Relaxed structures: CsScI4

In CsScI4, every Sc atom was replaced by As, In or Sb. Each began in the structure of CsScI4, and the atoms and the lattice relaxed within its symmetry.

CsScI4 (Cmmm), unstable to distortion according to a learned potential, relaxed in PBEsol (VASP):
{"group": "Cmmm", "cell": {"a": 11.535, "b": 11.645, "c": 4.338}, "sites": [["Cs", "2d", 0, 0, 0.5], ["I", "4g", 0.2419, 0.5, 0], ["I", "4j", 0, 0.3313, 0.5], ["Sc", "2b", 0, 0.5, 0]]}

CsAsI4 (Cmmm), unstable to distortion according to a learned potential, relaxed in PBEsol (VASP):
{"group": "Cmmm", "cell": {"a": 11.505, "b": 11.668, "c": 4.319}, "sites": [["As", "2b", 0, 0.5, 0], ["Cs", "2d", 0, 0, 0.5], ["I", "4g", 0.2446, 0.5, 0], ["I", "4j", 0, 0.3348, 0.5]]}

CsInI4 (Cmmm), unstable to distortion according to a learned potential, relaxed in PBEsol (VASP):
{"group": "Cmmm", "cell": {"a": 11.472, "b": 11.704, "c": 4.454}, "sites": [["Cs", "2d", 0, 0, 0.5], ["I", "4g", 0.2452, 0.5, 0], ["I", "4j", 0, 0.3278, 0.5], ["In", "2b", 0, 0.5, 0]]}

CsSbI4 (Cmmm), unstable to distortion according to a learned potential, relaxed in PBEsol (VASP):
{"group": "Cmmm", "cell": {"a": 11.682, "b": 11.908, "c": 4.552}, "sites": [["Cs", "2d", 0, 0, 0.5], ["I", "4g", 0.2467, 0, 0], ["I", "4j", 0, 0.3283, 0.5], ["Sb", "2b", 0, 0.5, 0]]}

CsAsI4 (Cmmm), held on the lattice of CsScI4, relaxed in r2SCAN (VASP):
{"group": "Cmmm", "cell": {"a": 11.712, "b": 11.784, "c": 4.417}, "sites": [["As", "2b", 0, 0.5, 0], ["Cs", "2d", 0, 0, 0.5], ["I", "4g", 0.2426, 0.5, 0], ["I", "4j", 0, 0.3354, 0.5]]}

CsAsI4 (Cmmm), held on the lattice of CsScI4, relaxed in PBEsol (VASP):
{"group": "Cmmm", "cell": {"a": 11.535, "b": 11.644, "c": 4.338}, "sites": [["As", "2b", 0, 0.5, 0], ["Cs", "2d", 0, 0, 0.5], ["I", "4g", 0.2442, 0.5, 0], ["I", "4j", 0, 0.335, 0.5]]}
